Relaxed structures: Pnma Pt3Ge2(001) on Pnma TiSi(001)

1 cell of Pt3Ge2(001) on 4 of TiSi(001), with [010] along [1-10]; the film is strained by +3.6% and −2.1% in the plane and −0.6% along its normal. The learned potential PET-MAD placed the film on the substrate, for up to three pairs of terminations. DFT then relaxed up to 6 Å on each side of the interface, with the rest of the substrate held and the rest of the film rigid, and the same atoms of each slab alone.

The interface (32 Ge, 48 Pt, 40 Si and 40 Ti atoms), relaxed in r2SCAN+rVV10:
160
Lattice="3.6269 6.4998 0 -10.8808 6.4998 0 0 0 40.32" pbc="T T F"
Si -8.162 6.716 7.049
Si -4.535 6.716 7.049
Si -0.908 6.716 7.049
Si 2.719 6.716 7.049
Ti -2.723 1.908 7.147
Ti 0.904 1.908 7.147
Ti -6.35 8.408 7.147
Ti -2.723 8.408 7.147
Si -4.536 3.554 7.973
Si -0.909 3.554 7.973
Si -8.163 10.054 7.973
Si -4.536 10.054 7.973
Ti -6.349 5.382 8.209
Ti -2.722 5.382 8.209
Ti 0.905 5.382 8.209
Ti -6.349 11.882 8.209
Ti -0.908 1.163 9.496
Si -2.721 2.981 9.531
Si 0.906 2.981 9.531
Ti -8.162 7.663 9.496
Ti -4.535 7.663 9.496
Ti -0.908 7.663 9.496
Si -6.348 9.481 9.531
Si -2.721 9.481 9.531
Si -9.975 6.214 10.607
Si -6.348 6.213 10.607
Si -2.721 6.213 10.607
Si 0.906 6.213 10.607
Ti -4.534 4.403 10.656
Ti -0.907 4.403 10.656
Ti -8.161 10.903 10.656
Ti -4.534 10.903 10.656
Ti -2.72 2.107 11.944
Ti 0.907 2.107 11.944
Ti -6.347 8.607 11.944
Ti -2.72 8.607 11.944
Si -8.161 6.786 12.027
Si -4.534 6.786 12.027
Si -0.907 6.786 12.027
Si 2.72 6.786 12.027
Si -4.534 3.536 13.077
Si -0.907 3.536 13.077
Ti -2.724 5.33 13.135
Ti 0.909 5.341 13.135
Si -8.161 10.036 13.077
Si -4.534 10.036 13.077
Ti -6.342 5.346 13.16
Ti -6.34 11.853 13.15
Ti -0.885 1.152 14.431
Ti -4.543 7.627 14.443
Ti -0.927 7.625 14.427
Ti -8.133 7.651 14.433
Si 0.916 2.972 14.521
Si -2.723 9.45 14.511
Si -6.338 9.475 14.517
Si -2.727 2.952 14.552
Si -2.766 6.134 15.524
Si -9.908 6.219 15.549
Si 0.913 6.204 15.514
Si -6.351 6.188 15.583
Ti -8.151 10.921 15.652
Ti -4.508 10.87 15.69
Ti -4.567 4.331 15.759
Ti -0.902 4.34 15.765
Si -0.931 6.715 16.84
Ti 0.904 2.143 16.931
Si 2.743 6.768 16.863
Ti -6.281 8.606 16.892
Ti -2.713 8.576 16.889
Ti -2.788 2.119 17.017
Si -4.527 6.753 16.999
Si -8.121 6.858 17.054
Si -8.046 9.969 18.035
Ti -6.251 11.797 18.043
Ti 0.899 5.358 18.071
Ti -6.413 5.317 18.201
Ti -2.744 5.392 18.201
Si -4.542 9.911 18.187
Si -4.564 3.507 18.29
Si -0.969 3.455 18.383
Pt -0.97 1.007 19.025
Ge -0.804 7.514 19.084
Ge -5.12 7.401 19.485
Pt 1.141 2.954 19.586
Pt -2.941 8.794 19.669
Ge -8.861 7.131 19.77
Ge -7.927 11.635 19.933
Pt -4.72 4.846 20.27
Pt -0.899 5.135 20.257
Ge -2.776 3.559 21.009
Pt 0.77 7.597 21.008
Pt -6.866 6.466 21.15
Pt -5.783 11.685 21.286
Ge -3.472 10.476 21.445
Ge -1.891 7.476 21.587
Pt -5.361 8.863 21.558
Pt -0.03 1.102 21.789
Ge 0.305 3.562 21.871
Pt -8.316 8.743 21.891
Pt 2.262 5.044 22.181
Pt -2.963 5.469 22.616
Ge -5.237 6.885 23.149
Pt -5.497 4.393 23.25
Ge -8.897 6.734 23.247
Ge -6.728 10.2 23.171
Pt -0.277 5.607 23.317
Pt -1.597 3.097 23.415
Ge 1.741 7.121 23.436
Pt -0.47 8.435 23.506
Pt -3.228 8.268 23.553
Pt -8.393 8.866 24.772
Pt 0.013 1.155 24.979
Ge 0.246 3.705 24.969
Ge -3.429 3.943 24.994
Pt 2.255 5.163 25.012
Pt -6.965 6.391 25.01
Ge -1.772 6.815 24.996
Pt -5.6 8.883 24.979
Ge -3.57 10.338 25.002
Pt -5.825 11.669 25.192
Pt -0.384 8.416 26.504
Pt -1.524 3.141 26.677
Pt -5.425 4.405 26.706
Pt -0.159 5.632 26.718
Ge -5.193 6.954 26.723
Ge 1.871 7.086 26.688
Ge -8.869 7.193 26.698
Pt -3.186 8.413 26.669
Ge -7.214 10.066 26.7
Pt -2.95 5.614 26.929
Pt -5.855 11.664 28.246
Pt -0.014 1.17 28.368
Ge -3.505 3.63 28.444
Ge 0.192 3.72 28.42
Pt 2.21 5.182 28.409
Pt -6.987 6.375 28.35
Ge -1.621 7.169 28.427
Pt -5.572 8.853 28.429
Ge -3.584 10.329 28.364
Pt -8.408 8.872 28.561
Pt -2.935 5.598 29.966
Pt -5.439 4.38 30.081
Ge -8.992 6.899 30.059
Ge -5.126 6.914 30.091
Ge -7.072 10.398 30.096
Pt -1.543 3.147 30.164
Ge 1.803 7.098 30.153
Pt -0.393 8.422 30.195
Pt -3.153 8.425 30.322
Pt -0.164 5.594 30.352
Pt -7.023 6.417 31.533
Pt 0.046 1.094 31.618
Pt -5.615 8.951 31.597
Ge 0.352 3.535 31.683
Pt 2.285 5.097 31.717
Pt -8.373 8.791 31.716
Ge -3.669 10.49 31.663
Ge -1.758 6.895 31.774
Pt -5.845 11.747 31.933
Ge -7.116 10.141 33.327

The strained slab of Pnma Pt3Ge2(001) alone (32 Ge and 48 Pt atoms), relaxed in r2SCAN+rVV10:
80
Lattice="3.6269 6.4998 0 -10.8808 6.4998 0 0 0 28" pbc="T T F"
Ge -3.371 3.79 6.478
Pt -0.453 8.366 7.933
Pt -1.565 3.033 8.133
Pt -5.338 4.339 8.135
Ge -8.892 7.078 8.134
Pt -2.855 5.522 8.215
Ge -4.985 6.824 8.222
Ge 1.727 7.075 8.21
Pt -3.101 8.368 8.235
Pt -0.19 5.579 8.332
Pt -6.975 6.276 9.631
Ge -3.674 10.294 9.604
Ge -3.492 3.568 9.733
Ge 0.364 3.605 9.664
Pt -5.852 11.612 9.664
Pt 0.034 1.135 9.752
Pt 2.295 5.17 9.766
Ge -1.603 7.093 9.776
Pt -5.593 8.751 9.778
Pt -8.337 8.785 9.9
Pt -2.947 5.548 11.313
Pt -1.513 3.05 11.434
Pt -5.472 4.357 11.381
Ge -8.907 6.813 11.412
Ge -5.204 6.897 11.442
Ge -7.012 10.318 11.418
Pt -0.143 5.533 11.467
Ge 1.852 7.015 11.486
Pt -3.183 8.383 11.511
Pt -0.411 8.379 11.61
Pt -8.377 8.816 12.925
Pt 0.029 1.104 13.132
Ge 0.261 3.655 13.122
Ge -3.413 3.893 13.147
Ge -1.757 6.765 13.149
Pt -5.584 8.832 13.132
Pt 2.27 5.113 13.165
Pt -6.95 6.341 13.163
Ge -3.555 10.288 13.155
Pt -5.809 11.618 13.345
Pt -0.368 8.366 14.657
Pt -1.509 3.091 14.83
Ge 1.887 7.036 14.841
Pt -3.17 8.363 14.821
Pt -5.41 4.355 14.859
Pt -0.144 5.582 14.871
Ge -5.178 6.904 14.876
Ge -8.854 7.143 14.851
Ge -7.199 10.016 14.853
Pt -2.935 5.564 15.082
Pt -5.839 11.614 16.399
Pt 0.001 1.12 16.521
Pt -6.972 6.325 16.503
Ge -3.569 10.279 16.517
Ge -3.49 3.58 16.597
Ge 0.207 3.67 16.573
Pt 2.225 5.132 16.562
Ge -1.606 7.119 16.58
Pt -5.556 8.803 16.582
Pt -8.393 8.822 16.714
Pt -2.92 5.548 18.119
Pt -5.424 4.33 18.234
Ge -8.977 6.849 18.212
Ge -5.111 6.864 18.244
Ge -7.057 10.347 18.249
Pt -1.528 3.097 18.317
Ge 1.818 7.048 18.306
Pt -0.378 8.372 18.348
Pt -0.148 5.543 18.505
Pt -3.137 8.375 18.475
Pt -7.007 6.367 19.686
Pt 0.061 1.044 19.771
Ge 0.368 3.485 19.836
Pt -5.599 8.901 19.75
Ge -3.654 10.44 19.816
Pt 2.3 5.047 19.87
Ge -1.743 6.845 19.927
Pt -8.358 8.741 19.869
Pt -5.83 11.697 20.086
Ge -7.1 10.091 21.48

The interface (32 Ge, 48 Pt, 40 Si and 40 Ti atoms), relaxed in r2SCAN+rVV10:
160
Lattice="3.6269 6.4998 0 -10.8808 6.4998 0 0 0 40.32" pbc="T T F"
Si -8.162 6.716 7.007
Si -4.535 6.716 7.007
Si -0.908 6.716 7.007
Si 2.719 6.716 7.007
Ti -2.723 1.908 7.105
Ti 0.904 1.908 7.105
Ti -6.35 8.408 7.105
Ti -2.723 8.408 7.105
Si -4.536 3.554 7.932
Si -0.909 3.554 7.932
Si -8.163 10.054 7.932
Si -4.536 10.054 7.932
Ti -6.349 5.382 8.167
Ti -2.722 5.382 8.167
Ti 0.905 5.382 8.167
Ti -6.349 11.882 8.167
Ti -0.908 1.163 9.455
Si -2.721 2.981 9.489
Si 0.906 2.981 9.489
Ti -8.162 7.663 9.455
Ti -4.535 7.663 9.455
Ti -0.908 7.663 9.455
Si -6.348 9.481 9.489
Si -2.721 9.481 9.489
Ti -4.534 4.403 10.614
Ti -0.907 4.403 10.614
Si -9.975 6.214 10.566
Si -6.348 6.213 10.566
Si -2.721 6.213 10.566
Si 0.906 6.213 10.566
Ti -8.161 10.903 10.614
Ti -4.534 10.903 10.614
Ti -2.72 2.107 11.902
Ti 0.907 2.107 11.902
Ti -6.347 8.607 11.902
Ti -2.72 8.607 11.902
Si -8.161 6.786 11.985
Si -4.534 6.786 11.985
Si -0.907 6.786 11.985
Si 2.72 6.786 11.985
Si -4.534 3.536 13.035
Si -0.907 3.536 13.035
Si -8.161 10.036 13.035
Si -4.534 10.036 13.035
Ti -2.727 5.346 13.088
Ti 0.911 5.346 13.097
Ti -6.349 5.355 13.121
Ti -6.344 11.857 13.125
Ti -0.893 1.141 14.38
Si -2.718 2.971 14.446
Ti -8.151 7.629 14.425
Ti -4.567 7.65 14.405
Ti -0.915 7.657 14.389
Si 0.918 2.955 14.478
Si -6.356 9.477 14.481
Si -2.729 9.466 14.488
Si -2.724 6.216 15.467
Si 0.874 6.22 15.488
Ti -0.903 4.389 15.594
Si -9.932 6.19 15.567
Si -6.372 6.181 15.559
Ti -8.174 10.901 15.646
Ti -4.532 4.362 15.66
Ti -4.536 10.837 15.714
Ti -2.779 2.096 16.778
Si 2.716 6.781 16.847
Ti 1.011 2.082 16.882
Si -4.524 6.75 16.895
Ti -6.366 8.621 16.874
Ti -2.777 8.667 16.92
Si -0.989 6.812 16.985
Si -8.129 6.756 17.087
Ti -2.724 5.209 17.888
Si -0.89 3.412 17.984
Ti 0.861 5.334 17.955
Si -8.141 9.998 18.115
Si -4.525 3.471 18.158
Ti -6.302 5.41 18.19
Si -4.75 10.006 18.249
Ti -6.428 11.905 18.24
Pt -0.79 1.125 19.049
Pt -4.548 7.69 18.997
Ge 0.373 7.891 19.167
Ge -9.41 8.613 19.818
Ge -2.836 9.457 19.788
Ge -2.392 6.461 19.957
Pt 2.242 4.845 20.075
Pt -7.942 5.047 20.054
Pt -0.473 3.794 20.247
Pt -3.326 3.882 20.267
Pt -0.757 7.756 21.223
Ge -6.659 11.806 21.381
Pt -5.994 6.97 21.503
Ge -1.597 2.062 21.629
Ge 0.399 5.636 21.597
Pt -7.154 9.408 21.61
Pt -8.735 7.086 21.696
Pt -3.47 8.078 21.839
Pt -5.919 4.125 21.895
Ge -3.935 5.613 21.91
Pt 2.357 4.999 23.082
Pt -0.358 3.82 23.165
Ge -5.374 8.948 23.212
Pt -3.18 3.707 23.345
Ge -7.365 5.588 23.273
Ge -9.001 9.011 23.297
Pt -0.131 1.02 23.413
Pt -1.833 6.223 23.444
Ge -1.563 8.762 23.48
Pt 0.743 7.386 23.593
Pt -5.87 6.989 24.821
Ge -1.61 2.54 25.045
Ge 0.047 5.412 25.043
Ge -3.628 5.65 25.018
Pt -8.663 6.972 25.028
Pt -3.395 8.201 25.028
Pt -5.637 4.192 25.061
Pt -7.298 9.464 25.059
Ge -7.066 12.017 25.052
Pt -4.811 10.686 25.241
Pt 0.628 7.439 26.553
Pt -0.196 0.942 26.718
Ge -7.049 5.789 26.749
Pt -1.858 6.214 26.726
Ge -5.394 8.662 26.747
Ge -1.626 8.769 26.738
Pt -3.223 3.723 26.767
Pt 2.043 4.95 26.755
Ge -9.069 8.901 26.773
Pt -0.432 3.741 26.978
Pt -4.83 10.697 28.249
Pt -5.633 4.194 28.393
Ge -3.593 5.652 28.442
Pt -8.668 7.013 28.442
Pt -7.317 9.487 28.45
Ge -7.078 12.051 28.439
Ge -1.743 2.212 28.521
Ge 0.161 5.679 28.541
Pt -3.338 8.202 28.477
Pt -5.835 7 28.607
Pt -0.481 3.756 30.029
Ge -7.24 5.453 30.059
Ge -5.294 9.002 30.08
Pt -0.219 0.895 30.205
Pt -3.213 3.768 30.162
Pt 2.044 4.971 30.193
Pt -1.814 6.215 30.189
Pt 0.675 7.425 30.178
Ge -1.514 8.735 30.243
Ge -9.189 8.969 30.222
Ge -3.704 5.709 31.65
Pt -8.635 6.934 31.613
Pt -5.879 6.999 31.633
Pt -5.689 4.243 31.694
Pt -3.456 8.211 31.699
Pt -7.239 9.479 31.661
Ge -7.031 11.995 31.857
Pt -4.829 10.696 32.006
Ge -7.124 5.739 33.383
Ge -5.423 8.735 33.38

The strained slab of Pnma Pt3Ge2(001) alone (32 Ge and 48 Pt atoms), relaxed in r2SCAN+rVV10:
80
Lattice="3.6269 6.4998 0 -10.8808 6.4998 0 0 0 28" pbc="T T F"
Ge -1.814 2.716 6.417
Ge -0.107 5.513 6.438
Pt 0.682 7.466 7.78
Pt -1.833 6.358 8.14
Pt -0.299 1.006 8.221
Pt -3.278 3.744 8.239
Pt 1.926 5.048 8.193
Ge -1.61 8.801 8.211
Ge -9.223 9.031 8.223
Pt -0.505 3.805 8.288
Ge -3.776 5.797 9.622
Ge -6.936 11.992 9.559
Pt -8.683 7.069 9.703
Pt -7.303 9.511 9.692
Pt -4.782 10.709 9.689
Ge -1.841 2.267 9.795
Pt -5.691 4.24 9.782
Ge 0.066 5.82 9.767
Pt -3.436 8.277 9.792
Pt -5.962 7.089 9.931
Pt -0.435 3.82 11.284
Pt -3.253 3.82 11.436
Pt 2.101 5.02 11.378
Ge -7.29 5.556 11.365
Pt -1.902 6.305 11.431
Ge -9.065 8.957 11.429
Ge -5.365 9.039 11.371
Pt -0.214 0.989 11.486
Ge -1.632 8.846 11.475
Pt 0.629 7.475 11.586
Pt -5.898 7.042 12.915
Ge -1.637 2.594 13.138
Ge 0.019 5.466 13.137
Ge -3.655 5.704 13.111
Pt -8.69 7.026 13.122
Pt -3.422 8.254 13.122
Ge -7.093 12.07 13.145
Pt -5.664 4.246 13.155
Pt -7.325 9.518 13.153
Pt -4.838 10.74 13.334
Pt 0.601 7.492 14.647
Pt -0.223 0.996 14.811
Pt 2.016 5.004 14.849
Ge -7.076 5.843 14.843
Pt -1.885 6.268 14.82
Ge -5.421 8.716 14.84
Ge -1.654 8.823 14.831
Pt -3.25 3.777 14.861
Ge -9.097 8.955 14.866
Pt -0.459 3.795 15.071
Pt -4.858 10.751 16.342
Pt -5.66 4.248 16.487
Ge -3.62 5.706 16.536
Pt -8.695 7.067 16.536
Pt -7.344 9.541 16.544
Ge -7.105 12.104 16.533
Ge -1.77 2.266 16.615
Ge 0.134 5.732 16.635
Pt -3.365 8.256 16.571
Pt -5.862 7.053 16.701
Pt -0.508 3.81 18.123
Ge -7.267 5.507 18.153
Ge -5.321 9.056 18.174
Pt -0.246 0.949 18.298
Pt -3.24 3.822 18.256
Pt 2.017 5.025 18.286
Pt -1.842 6.269 18.282
Pt 0.648 7.479 18.272
Ge -1.541 8.789 18.337
Ge -9.216 9.022 18.316
Ge -3.731 5.763 19.744
Pt -8.662 6.988 19.707
Pt -5.906 7.053 19.727
Pt -5.716 4.296 19.788
Pt -3.483 8.265 19.793
Pt -7.267 9.533 19.755
Ge -7.058 12.048 19.95
Pt -4.856 10.749 20.099
Ge -7.152 5.793 21.477
Ge -5.45 8.788 21.474

The interface (32 Ge, 48 Pt, 40 Si and 40 Ti atoms), relaxed in r2SCAN+rVV10:
160
Lattice="3.6269 6.4998 0 -10.8808 6.4998 0 0 0 40.32" pbc="T T F"
Si -8.162 6.716 6.987
Si -4.535 6.716 6.987
Si -0.908 6.716 6.987
Si 2.719 6.716 6.987
Ti -2.723 1.908 7.086
Ti 0.904 1.908 7.086
Ti -6.35 8.408 7.086
Ti -2.723 8.408 7.086
Si -4.536 3.554 7.912
Si -0.909 3.554 7.912
Si -8.163 10.054 7.912
Si -4.536 10.054 7.912
Ti -6.349 5.382 8.147
Ti -2.722 5.382 8.147
Ti 0.905 5.382 8.147
Ti -6.349 11.882 8.147
Ti -0.908 1.163 9.435
Ti -8.162 7.663 9.435
Ti -4.535 7.663 9.435
Ti -0.908 7.663 9.435
Si -2.721 2.981 9.47
Si 0.906 2.981 9.47
Si -6.348 9.481 9.47
Si -2.721 9.481 9.47
Si -9.975 6.214 10.546
Si -6.348 6.213 10.546
Si -2.721 6.213 10.546
Si 0.906 6.213 10.546
Ti -4.534 4.403 10.595
Ti -0.907 4.403 10.595
Ti -8.161 10.903 10.595
Ti -4.534 10.903 10.595
Ti -2.72 2.107 11.883
Ti 0.907 2.107 11.883
Ti -6.347 8.607 11.883
Ti -2.72 8.607 11.883
Si -8.161 6.786 11.966
Si -4.534 6.786 11.966
Si -0.907 6.786 11.966
Si 2.72 6.786 11.966
Si -4.534 3.536 13.016
Si -0.907 3.536 13.016
Si -8.161 10.036 13.016
Si -4.534 10.036 13.016
Ti -6.342 5.348 13.083
Ti -2.718 5.361 13.111
Ti 0.904 5.356 13.103
Ti -6.353 11.845 13.068
Ti -0.946 1.151 14.385
Ti -4.513 7.644 14.362
Ti -0.896 7.63 14.408
Ti -8.168 7.661 14.37
Si -6.343 9.473 14.426
Si -2.73 2.982 14.466
Si 0.896 2.967 14.466
Si -2.705 9.458 14.463
Si -9.981 6.222 15.441
Si -6.374 6.231 15.473
Si 0.878 6.179 15.542
Ti -4.545 4.41 15.634
Si -2.673 6.194 15.559
Ti -8.161 10.862 15.637
Ti -4.528 10.903 15.561
Ti -0.91 4.332 15.711
Si -4.53 6.8 16.843
Ti -6.397 8.603 16.762
Ti -2.742 2.131 16.861
Ti 0.841 2.17 16.896
Si 2.725 6.75 16.875
Ti -2.602 8.591 16.875
Si -8.249 6.818 16.966
Si -0.866 6.755 17.085
Ti -6.361 11.692 17.84
Ti -6.384 5.361 17.941
Si -4.504 9.929 17.949
Si -4.506 3.524 18.109
Si -8.138 9.951 18.137
Ti -2.797 5.422 18.241
Ti 0.962 5.385 18.181
Si -1.123 3.495 18.264
Pt -0.928 1.177 18.985
Pt -4.399 7.66 19.062
Ge -6.88 7.851 19.157
Ge 0.831 2.886 19.785
Ge -2.114 8.634 19.819
Ge -9.73 6.383 19.934
Pt -0.693 5.056 20.035
Pt -5.034 4.883 20.074
Pt -4.094 10.329 20.212
Pt -6.936 10.356 20.282
Pt -8.206 7.828 21.096
Ge -3.03 5.288 21.375
Pt 1.212 6.945 21.474
Pt -3.572 2.9 21.559
Ge -6.933 5.643 21.588
Ge -5.061 8.587 21.58
Pt -1.509 7.085 21.708
Pt 0.057 1.574 21.889
Pt 1.285 4.117 21.882
Ge -7.599 12.092 21.918
Pt -4.882 5.026 23.092
Ge -1.823 2.473 23.213
Pt -6.507 7.452 23.236
Ge -0.103 5.612 23.294
Ge -1.751 9.064 23.3
Pt -3.988 10.38 23.292
Pt -9.064 6.262 23.447
Pt -3.73 7.555 23.44
Ge -8.822 8.811 23.439
Pt -6.781 10.256 23.409
Pt 1.396 7.026 24.851
Pt 0.255 1.754 25.025
Ge -7.096 5.802 25.046
Pt -1.406 7.021 25.024
Ge -5.436 8.679 25.045
Ge -7.232 12.2 25.035
Pt -3.648 3.019 25.057
Pt 1.622 4.241 25.058
Ge -3.418 5.566 25.068
Pt -1.171 4.222 25.271
Pt -4.063 10.273 26.537
Pt -5.215 4.985 26.744
Ge -1.82 8.934 26.733
Pt -6.856 10.257 26.744
Ge -1.773 2.197 26.759
Ge 0.197 5.824 26.76
Pt -9.117 6.248 26.775
Pt -3.83 7.476 26.777
Ge -8.885 8.801 26.767
Pt -6.631 7.471 26.956
Pt -1.21 4.228 28.268
Pt -3.704 3.015 28.436
Pt 1.618 4.214 28.419
Pt -1.416 7.042 28.432
Ge -7.249 12.18 28.439
Pt 0.276 1.735 28.502
Ge -7.133 5.474 28.54
Ge -3.468 5.573 28.462
Ge -5.234 8.968 28.516
Pt 1.413 7.029 28.616
Pt -6.54 7.441 29.98
Ge -1.677 2.539 30.091
Ge 0.007 5.49 30.071
Pt -9.053 6.243 30.131
Pt -6.822 10.292 30.145
Pt -5.2 5.002 30.242
Pt -3.83 7.419 30.223
Ge -8.724 8.742 30.243
Ge -1.895 8.978 30.236
Pt -4.077 10.272 30.213
Pt -1.356 6.966 31.644
Pt 1.401 7.027 31.63
Ge -7.297 12.241 31.633
Pt 0.196 1.742 31.688
Pt -3.594 3.011 31.69
Pt 1.59 4.271 31.675
Ge -3.375 5.529 31.889
Pt -1.179 4.227 32.022
Ge -1.756 2.252 33.383
Ge 0.181 5.751 33.387

The strained slab of Pnma Pt3Ge2(001) alone (32 Ge and 48 Pt atoms), relaxed in r2SCAN+rVV10:
80
Lattice="3.6269 6.4998 0 -10.8808 6.4998 0 0 0 28" pbc="T T F"
Ge -7.037 5.894 6.441
Ge -5.416 8.716 6.43
Pt -4.219 10.435 7.782
Pt -5.316 5.024 8.111
Pt -9.093 6.315 8.235
Pt -3.884 7.654 8.188
Ge -1.913 9.073 8.182
Pt -6.854 10.36 8.25
Pt -6.668 7.57 8.333
Ge -8.812 8.832 8.289
Ge -3.397 5.607 9.596
Ge -7.49 12.391 9.605
Pt 0.154 1.86 9.746
Pt -1.204 4.298 9.708
Pt 1.531 4.304 9.723
Pt -3.725 3.107 9.767
Ge -7.177 5.543 9.782
Pt -1.466 7.146 9.795
Ge -5.269 9.094 9.8
Pt 1.255 7.169 9.947
Pt -6.697 7.565 11.304
Ge -1.748 2.613 11.382
Ge -0.036 5.609 11.38
Pt -9.213 6.358 11.377
Pt -5.213 5.077 11.459
Pt -3.88 7.556 11.462
Ge -8.93 8.926 11.45
Ge -1.867 9.044 11.48
Pt -6.917 10.398 11.469
Pt -4.138 10.406 11.594
Pt 1.341 7.129 12.95
Pt 0.2 1.857 13.124
Ge -7.151 5.905 13.144
Pt -1.46 7.125 13.122
Ge -5.491 8.783 13.144
Ge -7.286 12.303 13.133
Pt -3.703 3.123 13.155
Pt 1.567 4.345 13.157
Ge -3.473 5.669 13.167
Pt -1.225 4.325 13.37
Pt -4.118 10.376 14.636
Pt -5.27 5.088 14.842
Ge -1.875 9.037 14.832
Pt -6.91 10.36 14.842
Ge -1.828 2.3 14.858
Ge 0.143 5.928 14.859
Pt -9.172 6.351 14.874
Pt -3.884 7.58 14.876
Ge -8.94 8.904 14.866
Pt -6.685 7.574 15.055
Pt -1.264 4.332 16.367
Pt -3.759 3.118 16.534
Pt 1.563 4.318 16.518
Pt -1.471 7.145 16.531
Ge -7.303 12.283 16.538
Pt 0.221 1.839 16.601
Ge -7.187 5.578 16.639
Ge -3.523 5.676 16.561
Ge -5.289 9.072 16.614
Pt 1.358 7.132 16.715
Pt -6.594 7.544 18.079
Ge -1.731 2.643 18.189
Ge -0.048 5.594 18.17
Pt -9.107 6.346 18.23
Pt -6.877 10.395 18.244
Pt -5.254 5.105 18.341
Pt -3.885 7.522 18.322
Ge -8.778 8.845 18.342
Ge -1.95 9.082 18.335
Pt -4.132 10.375 18.311
Pt -1.411 7.069 19.743
Pt 1.346 7.13 19.729
Ge -7.352 12.345 19.732
Pt 0.141 1.846 19.786
Pt -3.649 3.114 19.789
Pt 1.536 4.375 19.774
Ge -3.43 5.633 19.987
Pt -1.234 4.331 20.121
Ge -1.811 2.356 21.481
Ge 0.126 5.854 21.486
